Relaxed structures from a DFT study of Se on C's site in C (Fd-3m)

They can include metastable forms and reference structures, such as a clean host or a free molecule. Learned potentials proposed many of the starting structures, and made any amorphous part.

A periodic cell (C255Se, charge +2), relaxed in HSE06:
256
Lattice="-7.0907 7.0907 7.0907 7.0907 -7.0907 7.0907 7.0907 7.0907 -7.0907" pbc="T T T"
C 6.202 6.202 -6.199
C 7.087 5.32 -5.316
C 5.317 7.09 -5.314
C 6.202 4.432 -4.431
C 4.432 6.204 -4.429
C 3.549 3.546 -3.545
C 7.086 3.546 -3.545
C 5.318 5.318 -3.545
C 3.548 7.094 -3.545
C 2.667 2.661 -2.656
C 9.731 2.659 -2.659
C 4.433 4.432 -2.659
C 7.971 4.434 -2.661
C 2.666 6.212 -2.658
C 6.204 6.204 -2.661
C 4.432 7.978 -2.661
C 3.549 1.773 -1.772
C 7.086 1.772 -1.772
C 5.318 3.542 -1.776
C 8.855 3.548 -1.769
C 1.787 3.551 -1.766
C 3.548 5.32 -1.774
C 7.089 5.316 -1.776
C 1.774 7.094 -1.774
C 5.318 7.09 -1.777
C 3.544 8.864 -1.777
C 10.59 1.77 -1.727
C 2.664 0.889 -0.884
C 6.202 0.887 -0.886
C 9.72 0.879 -0.857
C 0.915 2.666 -0.857
C 4.433 2.658 -0.886
C 7.971 2.657 -0.884
C 2.667 4.436 -0.882
C 6.204 4.424 -0.894
C 0.89 6.212 -0.882
C 4.434 6.202 -0.891
C 2.656 7.979 -0.891
C 0.003 -0.003 0.008
C 3.546 0.003 -0.002
C 7.087 0.001 0.002
C 10.629 -0.006 0.015
C 1.786 1.773 0.014
C 5.318 1.773 0
C 8.849 1.772 0.014
C 3.548 3.544 0.002
C 7.089 3.542 -0.002
C 0.006 3.551 0.015
C 1.774 5.32 0.002
C 5.318 5.304 -0.014
C -0.002 7.094 0.002
C 3.542 7.087 -0.007
C 1.758 8.864 -0.014
C 2.654 -0.879 0.882
C 6.202 -0.881 0.884
C 9.745 -0.891 0.894
C 0.888 0.889 0.892
C 4.432 0.888 0.886
C 7.969 0.886 0.894
C 11.519 0.884 0.895
C -0.884 2.661 0.895
C 2.666 2.659 0.894
C 6.204 2.657 0.886
C 9.747 2.657 0.892
C 0.89 4.436 0.894
C 4.434 4.426 0.884
C 7.981 4.424 0.882
C -0.886 6.212 0.894
C 2.659 6.204 0.887
C 6.211 6.175 0.857
C 0.881 7.979 0.884
C 4.431 7.977 0.868
C 2.629 9.757 0.857
C 0.878 11.526 0.882
C 5.32 7.045 1.727
C 3.5 8.866 1.728
C 3.539 -1.758 1.767
C 7.093 -1.765 1.77
C 10.637 -1.775 1.776
C 1.771 0.003 1.774
C 5.317 0.004 1.772
C 8.861 0.001 1.776
C 0 1.773 1.777
C 3.548 1.773 1.776
C 7.087 1.772 1.776
C 10.635 1.772 1.777
C -1.773 3.546 1.777
C 1.774 3.544 1.776
C 5.318 3.541 1.772
C 8.865 3.542 1.774
C -0.002 5.32 1.776
C 3.542 5.31 1.77
C 7.097 5.303 1.767
C -1.773 7.094 1.776
C 1.765 7.087 1.77
C -0.005 8.864 1.772
C -1.774 10.633 1.776
C 1.757 10.642 1.767
C 9.754 -2.657 2.662
C 2.629 -2.63 2.652
C 6.204 -2.641 2.659
C 0.878 -0.879 2.659
C 4.429 -0.878 2.657
C 7.979 -0.881 2.662
C -0.888 0.887 2.661
C 2.658 0.888 2.66
C 6.203 0.888 2.66
C 9.749 0.887 2.661
C -2.658 2.658 2.661
C 0.886 2.658 2.661
C 4.432 2.657 2.66
C 7.977 2.657 2.66
C -0.887 4.432 2.661
C 2.656 4.426 2.662
C 6.207 4.423 2.657
C -2.657 6.204 2.66
C 0.881 6.202 2.662
C 4.431 6.186 2.659
C -0.889 7.978 2.66
C 2.64 7.977 2.659
C -2.658 9.748 2.66
C 0.877 9.752 2.657
C 3.5 -3.5 3.543
C 7.136 -3.5 3.548
C 1.758 -1.759 3.545
C 5.318 -1.759 3.546
C 8.877 -1.759 3.546
C -0.004 0.003 3.545
C 3.544 0.004 3.545
C 7.091 0.004 3.546
C -1.773 1.773 3.546
C 1.772 1.773 3.546
C 5.318 1.773 3.546
C 8.863 1.773 3.546
C -3.543 3.542 3.545
C -0.004 3.542 3.546
C 3.544 3.541 3.546
C 7.091 3.541 3.545
C -1.773 5.318 3.546
C 1.758 5.304 3.546
C 5.318 5.304 3.546
C 3.5 7.045 3.548
C -3.542 7.09 3.545
C -0.005 7.09 3.546
C -1.773 8.863 3.546
C 1.759 8.863 3.546
C 4.431 -2.641 4.432
C 8.006 -2.63 4.439
C 2.656 -0.881 4.43
C 6.207 -0.878 4.434
C 0.886 0.887 4.43
C 4.432 0.888 4.431
C 7.977 0.888 4.432
C -0.888 2.658 4.43
C 2.658 2.657 4.432
C 6.203 2.657 4.431
C 9.749 2.658 4.43
C -2.659 4.432 4.43
C 0.878 4.424 4.432
C 4.429 4.423 4.434
C 7.979 4.426 4.43
C -4.427 6.202 4.43
C -0.889 6.204 4.432
C 2.629 6.175 4.439
C 6.204 6.186 4.432
C -2.658 7.978 4.431
C 0.877 7.974 4.434
C -0.889 9.748 4.431
C 6.34 -4.296 4.568
C 4.295 7.841 4.568
C 3.542 -1.765 5.321
C 7.097 -1.758 5.325
C 1.774 0.001 5.315
C 5.318 0.004 5.319
C 0 1.772 5.314
C 3.548 1.772 5.315
C 7.087 1.773 5.315
C -1.773 3.546 5.314
C 1.771 3.542 5.317
C 5.317 3.541 5.319
C 8.861 3.544 5.315
C -3.544 5.32 5.315
C -0.004 5.316 5.317
C 3.539 5.303 5.325
C 7.093 5.31 5.321
C -5.311 7.087 5.321
C -1.774 7.094 5.315
C 1.757 7.084 5.325
C 7.136 -5.315 5.364
C 5.32 -3.5 5.364
C 5.315 7.045 5.363
C 6.204 -6.205 6.223
C 4.431 -4.432 6.223
C 2.659 -2.659 6.205
C 6.211 -2.63 6.234
C 0.89 -0.891 6.197
C 4.434 -0.881 6.207
C -0.884 0.884 6.196
C 2.666 0.886 6.197
C 6.204 0.888 6.205
C -2.662 2.661 6.196
C 0.888 2.657 6.199
C 4.432 2.657 6.205
C 7.969 2.659 6.197
C -4.436 4.436 6.197
C -0.889 4.434 6.199
C 2.654 4.424 6.209
C 6.202 4.426 6.207
C -6.205 6.204 6.205
C -2.66 6.212 6.197
C 0.878 6.2 6.209
C 4.424 6.175 6.234
C 5.318 -5.318 7.104
C 3.542 -3.542 7.098
C 1.774 -1.775 7.089
C 5.318 -1.759 7.105
C 0.006 -0.006 7.076
C 3.548 0.001 7.089
C -1.773 1.772 7.077
C 1.786 1.772 7.077
C 5.318 1.773 7.091
C 0.003 3.548 7.083
C 3.546 3.542 7.093
C 7.087 3.544 7.089
C -3.552 3.551 7.076
C -5.32 5.32 7.089
C -1.774 5.332 7.077
C 1.77 5.316 7.093
C 5.317 5.304 7.105
C 0.915 0.879 7.948
C -2.667 4.461 7.948
C 4.434 -2.657 7.982
C 2.667 -0.891 7.973
C 4.433 0.887 7.977
C -0.886 2.659 7.959
C 2.664 2.657 7.975
C 6.202 2.658 7.977
C 0.886 4.432 7.977
C 4.431 4.424 7.985
C 0.045 1.77 8.818
C -1.776 3.591 8.818
C 3.548 -1.775 8.865
C 1.787 -0.006 8.857
C 3.549 1.772 8.863
C 1.78 3.548 8.86
C -0.751 0.75 9.614
C -2.795 2.795 9.614
C 2.666 -2.667 9.75
C 0.915 -0.916 9.743
C 2.667 0.884 9.747
C 0.904 2.659 9.75
C 1.786 -1.787 10.636
C 0.045 -0.046 10.633
Se -1.773 1.772 10.636
C 1.786 1.773 10.636
C 0.904 0.886 11.523

A periodic cell (C255Se, charge +1, net moment 1 μB), relaxed in HSE06:
256
Lattice="-7.0907 7.0907 7.0907 7.0907 -7.0907 7.0907 7.0907 7.0907 -7.0907" pbc="T T T"
C 6.201 6.204 -6.202
C 7.089 5.319 -5.318
C 5.317 7.09 -5.315
C 6.203 4.431 -4.432
C 4.432 6.205 -4.43
C 3.549 3.547 -3.545
C 7.087 3.545 -3.546
C 5.319 5.318 -3.546
C 3.55 7.096 -3.544
C 2.666 2.663 -2.657
C 9.73 2.656 -2.653
C 4.434 4.432 -2.66
C 7.973 4.432 -2.661
C 2.67 6.216 -2.658
C 6.205 6.203 -2.662
C 4.434 7.979 -2.66
C 2.659 9.75 -2.659
C 3.547 1.773 -1.772
C 7.085 1.771 -1.771
C 5.318 3.54 -1.778
C 8.855 3.546 -1.77
C 1.791 3.557 -1.764
C 3.551 5.322 -1.774
C 7.09 5.314 -1.779
C 1.776 7.097 -1.772
C 5.32 7.089 -1.777
C 3.545 8.865 -1.775
C 10.57 1.762 -1.721
C 2.66 0.889 -0.885
C 6.2 0.885 -0.885
C 0.92 2.673 -0.851
C 4.433 2.658 -0.886
C 7.97 2.655 -0.883
C 2.669 4.438 -0.881
C 6.204 4.42 -0.898
C 0.892 6.217 -0.88
C 4.435 6.201 -0.893
C 2.659 7.98 -0.889
C 9.708 0.88 -0.845
C 3.544 0.001 -0.001
C 7.084 0 0.005
C 10.624 -0.008 0.019
C 1.787 1.776 0.016
C 5.316 1.772 0.001
C 8.842 1.77 0.021
C 3.549 3.544 0.002
C 7.088 3.539 -0.003
C 0.007 3.557 0.019
C 1.775 5.322 0.004
C 5.32 5.297 -0.021
C 0 7.097 0.005
C 3.544 7.088 -0.007
C 1.765 8.864 -0.007
C 6.21 6.164 0.846
C 2.656 -0.883 0.884
C 6.201 -0.883 0.887
C 9.743 -0.891 0.897
C 0.886 0.889 0.889
C 4.431 0.887 0.887
C 7.964 0.886 0.899
C 11.518 0.884 0.894
C -0.885 2.663 0.894
C 2.667 2.659 0.895
C 6.202 2.656 0.887
C 9.746 2.656 0.893
C 0.89 4.438 0.897
C 4.434 4.426 0.884
C 7.981 4.421 0.88
C -0.887 6.216 0.899
C 2.659 6.205 0.887
C 0.882 7.98 0.887
C 4.434 7.972 0.868
C -0.888 9.75 0.887
C 2.643 9.75 0.871
C 0.882 11.525 0.884
C 5.328 7.04 1.708
C 3.521 8.859 1.75
C 3.542 -1.766 1.771
C 7.093 -1.765 1.772
C 10.637 -1.775 1.777
C 1.771 0.001 1.773
C 5.316 0.003 1.774
C 8.859 0.002 1.779
C 0 1.773 1.776
C 3.548 1.773 1.777
C 7.085 1.772 1.779
C 10.634 1.772 1.777
C -1.773 3.546 1.777
C 1.774 3.544 1.777
C 5.318 3.541 1.772
C 8.865 3.541 1.774
C -0.002 5.321 1.779
C 3.542 5.312 1.77
C 7.098 5.299 1.762
C -1.773 7.096 1.779
C 1.764 7.088 1.772
C -0.003 8.864 1.774
C -1.773 10.632 1.777
C 1.765 10.638 1.771
C 9.755 -2.656 2.662
C 2.643 -2.643 2.659
C 6.209 -2.64 2.663
C 0.882 -0.883 2.658
C 4.43 -0.88 2.658
C 7.98 -0.88 2.664
C -0.887 0.886 2.66
C 2.659 0.887 2.659
C 6.202 0.888 2.662
C 9.749 0.888 2.662
C -2.658 2.657 2.662
C 0.885 2.658 2.661
C 4.433 2.657 2.661
C 7.976 2.658 2.661
C -0.889 4.432 2.662
C 2.655 4.426 2.662
C 6.206 4.424 2.655
C -2.658 6.205 2.661
C 0.879 6.201 2.664
C 4.428 6.188 2.657
C -0.889 7.979 2.662
C 2.64 7.972 2.663
C -2.658 9.748 2.661
C 0.88 9.751 2.658
C 3.521 -3.522 3.55
C 1.765 -1.765 3.545
C 5.319 -1.76 3.548
C 8.884 -1.751 3.549
C -0.001 0.001 3.544
C 3.545 0.003 3.545
C 7.091 0.005 3.548
C -1.772 1.772 3.546
C 1.772 1.772 3.545
C 5.318 1.773 3.547
C 8.863 1.774 3.547
C -3.542 3.542 3.546
C -0.006 3.54 3.547
C 3.544 3.541 3.546
C 7.09 3.543 3.546
C -1.775 5.318 3.547
C 1.751 5.297 3.549
C 5.314 5.307 3.542
C -3.544 7.09 3.546
C -0.006 7.089 3.548
C -1.774 8.863 3.547
C 1.76 8.861 3.548
C 7.141 -3.479 3.556
C 3.479 7.04 3.556
C 4.434 -2.64 4.437
C 8.017 -2.618 4.438
C 2.659 -0.883 4.429
C 6.208 -0.876 4.437
C 0.887 0.885 4.429
C 4.434 0.888 4.43
C 7.978 0.89 4.433
C -0.889 2.656 4.43
C 2.658 2.656 4.431
C 6.204 2.658 4.432
C -2.66 4.431 4.431
C 0.874 4.42 4.433
C 4.427 4.424 4.434
C 7.977 4.43 4.429
C -4.431 6.204 4.429
C -0.891 6.203 4.433
C 2.617 6.164 4.438
C 6.193 6.199 4.422
C -2.659 7.977 4.432
C 0.876 7.973 4.437
C -0.889 9.747 4.43
C 6.355 -4.22 4.583
C 4.219 7.826 4.583
C 3.544 -1.765 5.321
C 7.101 -1.751 5.329
C 1.776 0 5.312
C 5.32 0.005 5.32
C 0.001 1.771 5.313
C 3.55 1.772 5.313
C 7.089 1.775 5.318
C -1.774 3.545 5.316
C 1.769 3.539 5.317
C 5.317 3.543 5.319
C 8.861 3.546 5.317
C -3.546 5.319 5.317
C -0.007 5.314 5.319
C 3.533 5.299 5.326
C 7.087 5.319 5.316
C -1.775 7.091 5.318
C 1.75 7.08 5.329
C 7.133 -5.285 5.361
C 5.328 -3.48 5.369
C 5.284 7.048 5.361
C 6.193 -6.194 6.21
C 4.429 -4.429 6.221
C 2.659 -2.66 6.204
C 6.21 -2.618 6.245
C 0.892 -0.893 6.193
C 4.435 -0.88 6.208
C -0.883 0.882 6.195
C 2.67 0.886 6.193
C 6.205 0.89 6.206
C -2.661 2.66 6.199
C 0.889 2.655 6.198
C 4.432 2.658 6.204
C 7.973 2.66 6.201
C -4.435 4.434 6.201
C -0.89 4.431 6.202
C 2.652 4.421 6.209
C 6.201 4.43 6.205
C -2.661 6.208 6.201
C 0.874 6.198 6.211
C 4.417 6.17 6.239
C 7.087 -7.088 7.09
C 5.314 -5.314 7.102
C 3.542 -3.543 7.097
C 1.775 -1.776 7.087
C 5.32 -1.752 7.112
C 0.01 -0.01 7.07
C 3.551 0.002 7.088
C -1.771 1.771 7.079
C 1.793 1.77 7.07
C 5.319 1.774 7.091
C -3.548 3.548 7.084
C 0.002 3.546 7.084
C 3.546 3.541 7.093
C 7.089 3.546 7.09
C -5.321 5.321 7.088
C -1.774 5.325 7.084
C 1.768 5.315 7.094
C 5.314 5.303 7.106
C 0.926 0.88 7.937
C 4.434 -2.656 7.984
C 2.669 -0.891 7.971
C 4.434 0.888 7.978
C -0.882 2.656 7.959
C 2.665 2.657 7.974
C -2.66 4.447 7.962
C 0.885 4.431 7.978
C 4.431 4.423 7.986
C 0.05 1.763 8.798
C -1.769 3.569 8.841
C 3.549 -1.775 8.865
C 1.791 -0.008 8.852
C 3.549 1.772 8.863
C 1.779 3.548 8.861
C -0.736 0.736 9.54
C 0.92 -0.921 9.737
C 2.666 0.884 9.746
C -2.745 2.745 9.665
C 0.902 2.662 9.748
C 2.667 -2.668 9.75
C 1.787 -1.788 10.633
C 0.042 -0.042 10.604
C 1.783 1.776 10.633
Se -1.683 1.682 10.728
C 0.892 0.897 11.512
C 1.771 0.003 12.406
C 0.881 -0.882 13.291

A periodic cell (C255Se), relaxed in HSE06:
256
Lattice="-7.0907 7.0907 7.0907 7.0907 -7.0907 7.0907 7.0907 7.0907 -7.0907" pbc="T T T"
C 6.202 6.2 -6.198
C 7.086 5.32 -5.317
C 5.318 7.089 -5.314
C 6.203 4.43 -4.43
C 4.434 6.204 -4.428
C 3.551 3.547 -3.542
C 7.09 3.545 -3.546
C 5.32 5.318 -3.543
C 3.553 7.098 -3.544
C 2.67 2.665 -2.653
C 6.205 2.659 -2.658
C 4.437 4.434 -2.657
C 7.978 4.431 -2.662
C 2.675 6.22 -2.659
C 6.205 6.205 -2.659
C 4.434 7.981 -2.661
C 3.551 1.776 -1.771
C 7.09 1.772 -1.773
C 5.321 3.546 -1.772
C 8.869 3.538 -1.78
C 1.8 3.559 -1.758
C 3.554 5.324 -1.771
C 7.092 5.317 -1.773
C 1.778 7.098 -1.775
C 5.32 7.092 -1.774
C 3.543 8.867 -1.779
C 2.667 0.892 -0.882
C 6.203 0.888 -0.888
C 4.437 2.661 -0.884
C 7.978 2.655 -0.887
C 2.675 4.439 -0.878
C 6.206 4.43 -0.887
C 0.895 6.216 -0.882
C 4.435 6.206 -0.888
C 2.655 7.982 -0.894
C 9.712 0.864 -0.848
C 0.936 2.664 -0.838
C 0.002 -0.002 0.005
C 3.547 0.008 -0.005
C 7.086 0.001 0.002
C 10.627 -0.017 0.021
C 1.799 1.777 0.026
C 5.32 1.774 0
C 8.848 1.766 0.015
C 3.554 3.547 0.006
C 7.092 3.545 -0.001
C 0.017 3.554 0.021
C 1.779 5.322 0.005
C 5.319 5.315 -0.002
C -0.001 7.095 0.002
C 3.543 7.091 -0.007
C 1.746 8.867 -0.027
C 2.61 9.755 0.837
C 2.654 -0.874 0.878
C 6.202 -0.88 0.882
C 9.745 -0.895 0.899
C 0.891 0.889 0.893
C 4.434 0.889 0.887
C 7.968 0.886 0.895
C 11.521 0.881 0.893
C -0.881 2.66 0.893
C 2.675 2.659 0.902
C 6.205 2.659 0.887
C 9.75 2.655 0.885
C 0.895 4.436 0.899
C 4.435 4.429 0.889
C 7.979 4.43 0.885
C -0.887 6.213 0.895
C 2.66 6.205 0.888
C 6.2 6.198 0.88
C 0.879 7.979 0.882
C 4.422 7.983 0.868
C 0.874 11.526 0.878
C 3.491 8.881 1.693
C 3.536 -1.752 1.756
C 7.093 -1.768 1.771
C 10.638 -1.778 1.781
C 1.77 0.004 1.774
C 5.318 0.003 1.771
C 8.861 0.001 1.777
C 0.001 1.773 1.776
C 3.553 1.773 1.78
C 7.086 1.772 1.777
C 10.636 1.772 1.773
C -1.773 3.545 1.773
C 1.778 3.543 1.781
C 5.32 3.543 1.774
C 8.864 3.545 1.771
C -0.001 5.32 1.777
C 3.543 5.311 1.774
C 7.09 5.316 1.774
C -1.773 7.094 1.777
C 1.767 7.088 1.771
C 5.308 7.082 1.765
C -0.004 8.863 1.771
C -1.774 10.628 1.78
C 1.751 10.645 1.756
C 2.621 -2.621 2.637
C 9.758 -2.655 2.665
C 6.208 -2.645 2.655
C 0.877 -0.878 2.659
C 4.43 -0.881 2.654
C 7.981 -0.88 2.662
C -0.888 0.888 2.661
C 2.66 0.887 2.661
C 6.202 0.888 2.661
C 9.751 0.888 2.66
C 0.886 2.656 2.662
C 4.434 2.657 2.663
C 7.976 2.659 2.658
C -0.889 4.43 2.66
C 2.655 4.423 2.665
C 6.204 4.427 2.659
C -2.659 6.205 2.658
C 0.879 6.199 2.662
C 4.422 6.186 2.666
C -0.888 7.979 2.661
C 2.645 7.972 2.655
C -2.657 9.747 2.663
C 0.88 9.751 2.654
C 1.757 -1.758 3.539
C 5.324 -1.765 3.539
C 8.89 -1.747 3.55
C -0.004 0.004 3.545
C 3.545 0 3.545
C 7.092 0.003 3.546
C -1.774 1.774 3.545
C 1.772 1.77 3.547
C 5.316 1.772 3.547
C 8.863 1.774 3.543
C -0.008 3.537 3.546
C 3.543 3.539 3.549
C 7.089 3.543 3.544
C -1.775 5.318 3.543
C 1.746 5.291 3.55
C 5.314 5.306 3.549
C -3.544 7.092 3.544
C -0.004 7.089 3.546
C -1.772 8.864 3.547
C 1.765 8.857 3.539
C 7.171 -3.492 3.564
C 3.491 7.01 3.564
C 4.449 -2.663 4.414
C 8.027 -2.611 4.437
C 2.659 -0.888 4.428
C 6.21 -0.881 4.433
C 0.885 0.885 4.432
C 4.431 0.885 4.432
C 7.977 0.889 4.429
C -0.891 2.656 4.43
C 2.657 2.654 4.434
C 6.2 2.657 4.429
C 9.747 2.661 4.427
C -2.661 4.434 4.427
C 0.87 4.415 4.432
C 4.425 4.42 4.438
C 7.975 4.429 4.428
C -0.89 6.204 4.429
C 2.61 6.154 4.437
C 6.198 6.186 4.441
C -2.657 7.981 4.429
C 0.88 7.971 4.433
C 2.663 9.731 4.414
C 6.472 -4.269 4.595
C 4.268 7.708 4.595
C 3.552 -1.779 5.311
C 7.108 -1.752 5.327
C 1.774 -0.002 5.318
C 5.318 0 5.318
C -0.002 1.771 5.317
C 3.544 1.769 5.319
C 7.083 1.773 5.31
C -1.777 3.547 5.312
C 1.766 3.536 5.32
C 5.314 3.539 5.32
C 8.857 3.547 5.309
C -3.547 5.324 5.309
C -0.008 5.312 5.316
C 3.531 5.29 5.332
C 7.089 5.311 5.32
C -5.311 7.091 5.32
C -1.774 7.098 5.31
C 1.751 7.073 5.327
C 7.17 -5.3 5.372
C 5.372 -3.506 5.357
C 5.299 7.01 5.372
C 3.506 8.808 5.357
C 6.208 -6.209 6.218
C 4.449 -4.45 6.201
C 2.666 -2.667 6.197
C 6.226 -2.621 6.242
C 0.888 -0.889 6.203
C 4.435 -0.888 6.204
C -0.887 0.886 6.2
C 2.66 0.884 6.203
C 6.202 0.887 6.203
C -2.666 2.665 6.193
C 0.884 2.655 6.202
C 4.429 2.654 6.207
C 7.961 2.659 6.189
C -4.44 4.439 6.188
C -0.892 4.435 6.196
C 2.651 4.415 6.213
C 6.198 4.423 6.208
C -2.66 6.22 6.189
C 0.874 6.195 6.209
C 4.426 6.154 6.253
C 5.324 -5.325 7.098
C 3.552 -3.553 7.084
C 1.776 -1.776 7.087
C 5.325 -1.758 7.106
C -0.001 0 7.09
C 3.545 -0.002 7.09
C -1.777 1.776 7.079
C 1.775 1.771 7.088
C 5.316 1.77 7.091
C -0.001 3.547 7.084
C 3.544 3.536 7.097
C 7.082 3.543 7.085
C -3.56 3.559 7.064
C -5.323 5.322 7.084
C -1.777 5.344 7.064
C 1.768 5.311 7.095
C 5.313 5.291 7.117
C -2.664 4.48 7.927
C 4.435 -2.66 7.976
C 2.66 -0.889 7.975
C 0.892 0.89 7.971
C 4.431 0.885 7.978
C -0.893 2.668 7.959
C 2.661 2.655 7.979
C 6.201 2.656 7.977
C 0.885 4.43 7.978
C 4.431 4.415 7.993
C -1.791 3.599 8.784
C 3.545 -1.774 8.862
C 1.774 0 8.864
C 0.008 1.783 8.855
C 3.547 1.771 8.865
C 1.78 3.547 8.864
C -2.822 2.822 9.482
C 4.431 -4.431 9.749
C 2.66 -2.66 9.748
C -0.836 0.836 9.7
C 0.892 -0.893 9.754
C 2.663 0.886 9.75
C 0.904 2.668 9.756
C 3.544 -3.545 10.633
C 1.775 -1.775 10.635
C 0.008 -0.008 10.646
C 1.784 1.776 10.64
C -3.585 3.584 10.582
Se -1.93 1.93 10.794
C 2.661 -0.884 11.519
C 0.904 0.892 11.532
C 0.885 -0.885 13.293
